Relaxed structures from a DFT study of interstitial H near the interface of Al2O3 on Si(001)

They can include metastable forms and reference structures, such as a clean host or a free molecule. Learned potentials proposed many of the starting structures, and made any amorphous part.

A periodic cell (Al108H9O186Si208, charge -1), relaxed in HSE06:
511
Lattice="10.8885 10.8885 0 -10.8885 10.8885 0 0.0498 0.3116 31.9149" pbc="T T T"
O -6.894 7.111 0.129
O 1.423 15.119 0.09
O 4.028 7.073 0.153
Si 2.982 3.057 0.422
H 0.805 4.229 0.366
Si -5.819 5.941 0.539
Si 5.142 5.927 0.527
Si -4.888 10.423 0.517
Si 5.972 10.408 0.504
Si 0.218 16.181 0.546
Si -2.567 2.573 0.554
Si -0.087 5.389 0.624
Si -2.52 13.472 0.555
Si -0.196 0.49 0.675
Si 2.998 8.208 0.719
Si -7.885 8.274 0.726
Si -3.163 8.768 0.687
Si 7.741 8.794 0.67
Si -0.201 11.346 0.697
Si 2.537 14.073 0.737
Si 1.466 1.714 1.796
Si 1.316 6.927 1.803
Si 6.83 12.215 1.844
Si 1.356 17.861 1.818
Si -4.144 7.001 1.869
Si 6.806 7.002 1.852
Si -1.398 9.707 1.908
Si 9.495 9.746 1.901
Si -4.012 12.227 1.85
Si -1.342 15.063 1.893
Si -1.517 4.197 1.967
Si 4.176 4.305 1.957
Si 4.266 9.65 1.999
Si -6.616 9.71 2
Si 1.407 12.443 1.999
Si 4.083 15.245 1.995
Si 2.696 5.608 3.247
Si 0.025 8.315 3.194
Si -8.09 11.143 3.162
Si -5.334 13.735 3.184
Si 5.49 13.733 3.163
Si -2.691 16.501 3.179
Si 0.022 19.232 3.183
Si 0.002 2.907 3.253
Si -2.812 5.622 3.253
Si 2.824 11.036 3.25
Si -0.014 13.758 3.347
Si 2.685 16.565 3.323
Si -5.394 8.306 3.388
Si 5.527 8.274 3.378
Si -2.685 11.034 3.366
Si 8.187 11.046 3.358
Si -9.475 9.737 4.515
Si -1.316 1.541 4.644
Si -4.108 4.222 4.604
Si 1.365 4.254 4.623
Si 4.08 6.935 4.634
Si -1.363 6.97 4.575
Si 1.404 9.672 4.569
Si -6.745 12.444 4.583
Si 4.135 12.43 4.605
Si -4.017 15.119 4.568
Si -1.336 17.869 4.568
Si -6.813 6.982 4.687
Si -4.025 9.658 4.713
Si 6.864 9.656 4.709
Si -1.334 12.399 4.705
Si 1.366 15.151 4.656
Si 0.057 0.156 5.947
Si 5.478 5.569 5.944
Si -2.699 2.907 5.974
Si 2.758 2.888 5.955
Si -5.449 5.58 5.988
Si 0.01 5.624 5.965
Si -2.663 8.299 6.027
Si 2.744 8.323 5.972
Si 8.232 8.299 6.016
Si -8.163 8.385 5.969
Si 0.063 11.019 5.979
Si -5.418 11.068 5.988
Si 5.477 11.06 5.995
Si -2.694 13.795 6.006
Si 2.753 13.773 5.975
Si 0.011 16.525 5.983
Si 1.405 1.514 7.322
Si 4.12 4.236 7.318
Si -1.336 4.259 7.337
Si -4.058 6.934 7.344
Si 6.834 6.933 7.329
Si 1.386 6.972 7.336
Si -6.785 9.704 7.344
Si -1.295 9.678 7.35
Si 4.105 9.683 7.335
Si 9.6 9.69 7.329
Si 1.403 12.395 7.339
Si 6.847 12.42 7.348
Si 4.099 15.125 7.348
Si 1.387 17.888 7.334
Si -4.054 12.423 7.356
Si -1.328 15.151 7.354
Si 0.029 2.874 8.682
Si -2.687 5.602 8.714
Si 2.77 5.601 8.679
Si -5.416 8.323 8.69
Si 0.049 8.333 8.712
Si 5.48 8.316 8.686
Si -8.144 11.047 8.709
Si -2.664 11.049 8.693
Si 2.751 11.032 8.707
Si 8.231 11.047 8.688
Si -5.424 13.786 8.7
Si 0.032 13.763 8.696
Si 5.473 13.783 8.697
Si -2.69 16.494 8.715
Si 2.755 16.505 8.689
Si 0.044 19.237 8.71
Si 1.4 4.239 10.027
Si -4.026 9.678 10.039
Si 6.867 9.676 10.034
Si -6.775 12.411 10.037
Si 4.12 12.403 10.031
Si 1.396 15.134 10.036
Si -1.329 17.886 10.048
Si -1.319 1.517 10.082
Si -4.045 4.238 10.064
Si 4.131 6.949 10.061
Si -6.759 6.954 10.067
Si -1.326 6.99 10.051
Si -9.498 9.69 10.091
Si 1.391 9.683 10.091
Si -1.323 12.406 10.086
Si -4.048 15.128 10.064
Si -2.714 2.868 11.435
Si 2.741 2.859 11.39
Si -5.357 5.622 11.439
Si 0.043 5.621 11.366
Si -8.13 8.307 11.421
Si -2.679 8.33 11.44
Si 2.761 8.302 11.418
Si 8.21 8.331 11.441
Si -5.371 11.076 11.364
Si 5.522 11.072 11.362
Si 2.747 13.747 11.383
Si -2.717 13.758 11.438
Si -5.358 16.51 11.44
Si 0.037 16.516 11.37
Si 0.027 0.152 11.476
Si 0.027 11.037 11.472
Si -1.349 4.298 12.7
Si -6.706 9.696 12.672
Si 4.186 9.692 12.668
Si -6.728 15.075 12.693
Si 4.163 15.073 12.691
Si -1.352 15.189 12.702
Si 1.402 1.527 12.813
Si 1.381 6.941 12.777
Si -1.367 9.692 12.848
Si 9.522 9.692 12.85
Si -4.062 12.383 12.832
Si 1.405 12.416 12.806
Si 6.829 12.382 12.83
Si 1.38 17.831 12.779
Si -3.987 6.972 12.851
Si -3.987 17.859 12.852
Si 2.821 5.526 14.007
Si 2.823 16.413 14.005
Si -0.052 2.95 14.057
Si -5.362 8.43 14.103
Si 5.527 8.427 14.103
Si -8.027 11.001 14.063
Si 2.862 10.999 14.055
Si -0.049 13.838 14.052
Si -2.61 5.576 14.223
Si -0.009 8.284 14.161
Si -5.439 13.763 14.169
Si 5.453 13.763 14.169
Si -2.611 16.465 14.226
Si -0.008 19.173 14.165
Si -2.741 11.046 14.27
Si 8.149 11.046 14.271
Si -6.731 6.969 15.258
Si 4.156 6.97 15.26
Si 1.44 4.195 15.357
Si -9.44 9.673 15.361
Si 1.449 9.674 15.355
Si 1.444 15.08 15.356
Si -1.392 1.66 15.516
Si -1.39 12.549 15.513
Si -4.047 15.087 15.531
Si 6.842 15.089 15.533
Si -6.787 12.375 15.56
Si 4.103 12.369 15.554
Si -1.287 6.948 15.674
Si -4.119 9.695 15.711
Si 6.771 9.693 15.709
Si -1.284 17.834 15.678
Si 0.465 0.606 16.396
Si 0.466 11.493 16.394
Si 2.152 2.292 16.565
Si -5.185 5.91 16.645
Si 5.702 5.905 16.642
Si 2.68 8.138 16.614
Si 2.157 13.174 16.562
Si 2.681 19.022 16.615
Si 0.521 5.811 16.755
Si 0.524 16.693 16.756
Si -2.907 8.112 17.019
Si -2.925 13.616 17.047
Si 7.959 13.615 17.049
Si -2.909 18.997 17.018
O 1.57 7.025 17.136
Si -5.287 11.333 17.096
Si 5.6 11.327 17.092
O 1.572 17.908 17.138
O -4.033 6.924 17.274
O -4.031 17.807 17.264
O -3.913 12.275 17.509
O 6.969 12.275 17.507
H 0.149 0.313 17.822
H 4.931 5.35 17.771
O -7.292 8.703 17.801
O 3.591 8.711 17.802
H 0.152 11.196 17.82
H 4.928 16.244 17.77
O 2.166 2.364 18.224
O 0.441 5.052 18.201
O 2.183 13.243 18.223
O 0.451 15.93 18.202
O -2.355 8.761 18.38
O 8.522 8.756 18.385
O -2.593 3.34 18.477
O -2.583 14.235 18.471
O -5.688 11.275 18.728
O 5.202 11.264 18.726
Al 1.035 3.633 19.259
O -9.403 10.036 19.285
O 1.486 10.033 19.289
Al -9.283 11.746 19.286
Al 1.618 11.739 19.289
Al 1.066 14.511 19.253
Al -3.855 11.771 19.418
Al 7.027 11.768 19.414
Al -7.153 8.257 19.46
Al 3.739 8.253 19.458
O 2.471 4.66 19.637
O -5.459 7.594 19.635
O 5.437 7.599 19.612
O -2.098 11.489 19.611
O 8.782 11.483 19.604
O 2.502 15.549 19.615
O 0.333 2.049 19.683
O 0.351 12.933 19.684
Al 1.153 6.047 19.767
O -5.52 15.596 19.834
O 5.412 15.586 19.833
Al 1.161 16.929 19.758
O -2.961 5.594 19.874
Al -2.232 9.616 19.934
Al 8.644 9.62 19.934
O -2.978 16.486 19.869
O 2.248 7.471 19.998
O 2.245 18.359 19.994
Al -4.619 6.139 20.073
O -0.194 7.21 20.104
Al -4.642 17.021 20.065
O -0.198 18.083 20.092
Al -3.235 3.761 20.159
Al -3.222 14.65 20.155
O -3.968 10.147 20.294
O 6.908 10.15 20.309
O -4.296 13.19 20.308
O 6.589 13.178 20.317
Al 0.861 8.782 20.368
Al -6.451 11.111 20.414
Al 4.451 11.09 20.416
Al 0.855 19.665 20.353
O 2.908 11.938 20.502
O -7.996 11.953 20.5
Al -1.059 1.582 20.635
Al 3.881 4.422 20.612
O 0.221 4.692 20.56
Al -1.043 12.47 20.637
Al 3.91 15.305 20.593
O 0.27 15.559 20.566
Al -1.746 6.596 20.723
O -6.6 9.413 20.679
O 4.292 9.395 20.69
Al -1.765 17.502 20.709
O -0.716 9.62 20.819
O -0.721 20.498 20.804
Al -4.864 8.723 20.966
Al 6.03 8.7 20.974
O -2.793 8.085 21.084
O -2.808 18.98 21.085
O -1.816 3.105 21.172
O -1.798 14.005 21.163
O -6.755 13.909 21.65
O 4.145 13.908 21.64
O -4.752 6.584 21.813
O 6.112 6.608 21.802
O -5.629 11.612 21.905
O 5.245 11.609 21.919
O -0.275 0.907 22.038
O 3.406 5.492 22.035
O -0.255 11.803 22.045
O -3.939 14.936 22.049
O 3.429 16.372 22.021
O 1.383 9.2 22.125
Al -8.113 12.816 22.052
Al 2.813 12.789 22.058
Al -5.025 13.383 22.074
Al 5.865 13.376 22.075
O 6.944 14.927 22.072
Al -0.429 15.308 22.148
O 1.377 20.076 22.11
Al -0.411 4.407 22.169
O -1.79 5.659 22.25
O -1.786 16.562 22.233
O 1.505 3.153 22.342
O 1.538 14.006 22.369
Al -0.246 10.02 22.533
Al -0.248 20.903 22.515
O -4.667 9.133 22.725
O 6.221 9.126 22.736
Al 4.663 6.452 22.774
Al 4.682 17.333 22.772
Al -2.661 8.424 22.886
Al 8.212 8.422 22.894
Al -4.203 10.922 22.902
Al 6.677 10.917 22.906
O -3.493 12.543 22.888
O 7.377 12.544 22.916
Al -2.548 3.108 22.981
Al 2.184 4.636 23.019
Al -2.546 13.999 22.97
Al 2.191 15.522 22.985
O 0.738 16.483 23.05
Al -3.637 5.558 23.116
O 0.729 5.597 23.081
Al -3.662 16.446 23.114
O -0.876 8.284 23.195
O -2.523 10.198 23.241
O 8.358 10.199 23.23
O -0.886 19.172 23.18
O -6.889 7.944 23.252
O 3.99 7.953 23.268
O -8.752 11.786 23.305
O 2.175 11.777 23.332
Al -8.447 8.744 23.397
Al 2.438 8.761 23.421
O -0.8 14.039 23.442
Al 0.409 1.754 23.539
O -0.807 3.133 23.454
Al 0.433 12.668 23.524
Al 0.026 17.862 23.947
Al 0.032 6.98 23.99
O -3.226 7.143 23.96
O -5.536 13.614 23.972
O 5.309 13.604 23.976
O -5.388 16.428 23.986
O 5.507 16.436 24.008
O -3.227 18.021 23.966
O -0.156 21.703 24.235
O -2.893 4.341 24.328
Al -5.897 9.178 24.265
Al 4.994 9.166 24.28
O -0.154 10.825 24.252
O -2.909 15.224 24.306
O 3.016 4.059 24.425
O 3.002 15.012 24.441
O -5.122 10.818 24.49
O 5.756 10.814 24.499
O 1.48 7.847 24.594
O 1.481 18.712 24.568
O -7.665 9.761 24.663
O 3.23 9.768 24.699
Al -6.124 15.068 24.725
Al 4.766 15.073 24.717
Al -1.769 10.483 24.84
Al 9.123 10.472 24.823
Al -8.707 11.32 25.064
Al 2.177 11.318 25.088
Al -5.778 12.303 25.088
Al 5.105 12.295 25.096
O 1.051 2.015 25.313
O 1.067 12.926 25.301
O -0.614 6.17 25.406
O -0.606 17.011 25.354
Al -1.983 5.077 25.616
Al -3.491 7.674 25.646
O -5.179 8.289 25.644
O 5.716 8.272 25.644
O -7.415 12.418 25.619
Al -2.002 15.936 25.598
Al 7.411 7.671 25.665
O -2.348 9.046 25.694
O 8.57 9.034 25.672
O 3.473 12.45 25.688
Al 2.317 3.137 25.899
Al 2.347 14.021 25.856
Al 2.018 8.405 26.227
O -2.353 11.486 26.195
O 8.541 11.468 26.18
Al 1.998 19.3 26.199
O -3.176 6.088 26.432
O -9.423 10.193 26.414
O 1.468 10.206 26.441
O -3.14 16.975 26.447
O 1.816 4.913 26.459
O 4.506 15.208 26.49
O -6.371 15.253 26.483
O -5.019 12.898 26.584
O 5.891 12.885 26.577
O 1.869 15.761 26.598
O 3.481 7.398 26.757
O -1.008 15.091 26.818
O 3.474 18.309 26.753
O -0.991 4.267 26.879
Al 0.29 16.609 26.922
Al 0.321 5.711 27.007
Al 3.323 5.641 27.055
Al 3.421 16.577 27.071
O 0.836 7.506 27.229
Al -3.546 12.249 27.204
Al 7.373 12.247 27.196
O 0.804 18.382 27.176
Al 8.251 9.752 27.337
Al -5.695 8.104 27.419
Al 5.178 8.069 27.411
Al -2.663 9.751 27.356
O 7.295 8.282 27.639
O -3.626 8.272 27.673
Al 0.422 10.846 27.739
Al -10.453 10.858 27.716
O -8.048 13.715 27.663
O 2.767 13.744 27.726
Al 4.744 13.733 27.69
Al -6.178 13.762 27.698
O -0.944 9.71 27.93
O -0.925 20.604 27.92
Al -1.185 2.983 28.008
Al -1.217 13.856 28.013
O -5.235 6.526 28.248
Al -3.266 6.572 28.151
O -3.834 10.867 28.228
O 7.079 10.877 28.233
O -2.922 13.518 28.203
O 7.986 13.542 28.165
Al -3.256 17.473 28.176
O -0.295 1.496 28.32
O 5.724 6.563 28.3
O -0.258 12.396 28.335
O -6.187 9.404 28.398
O 4.711 9.407 28.361
O -1.426 6.845 28.477
Al -0.25 8.123 28.484
O -1.437 17.777 28.549
Al -0.235 19.019 28.471
O 0.524 16.106 28.685
O 0.607 5.266 28.846
O 3.352 5.333 28.809
O -6.437 12.229 28.83
O 4.447 12.22 28.787
Al 1.919 15.068 28.812
O 3.335 16.145 28.842
O 1.799 10.93 28.946
O -9.091 10.957 28.919
Al -8.18 12.466 28.906
Al 2.72 12.411 28.952
O -5.285 14.679 28.975
O 5.616 14.654 28.963
Al -5.438 10.744 29.142
Al 5.474 10.725 29.121
O -2.933 5.225 29.285
O -2.887 16.088 29.274
Al 5.011 5.424 29.429
Al 5.016 16.279 29.418
Al -3.61 14.53 29.54
Al 7.305 14.52 29.523
Al 2 4.442 29.594
Al -1.079 5.415 29.627
Al -1.06 16.29 29.622
O -0.979 3.51 29.695
O -0.956 14.388 29.692
O 1.63 2.631 29.896
O 0.499 8.613 29.907
O 1.672 13.583 29.874
O 0.586 19.482 29.858
Al -0.037 2.041 30.14
Al -0.005 12.961 30.173
Al 1.384 9.94 30.39
Al -9.498 9.967 30.361
O 5.697 10.882 30.846
O -5.149 10.872 30.859
O -10.56 11.306 31.02
O -5.265 16.525 31.021
O 5.495 16.471 31.044
O 0.415 11.339 31.058
O 2.731 4.487 31.19
O -0.812 6.104 31.19
H -2.691 8.689 31.226
H 8.212 8.723 31.205
O -3.344 14.06 31.165
O 7.511 14.052 31.152
O -0.596 16.889 31.179
O -8.316 9.638 31.527
O 2.6 9.57 31.502
H 3.386 13.744 31.574
H -7.014 13.156 31.771
O -1.139 2.009 31.907
O -1.1 12.883 31.903
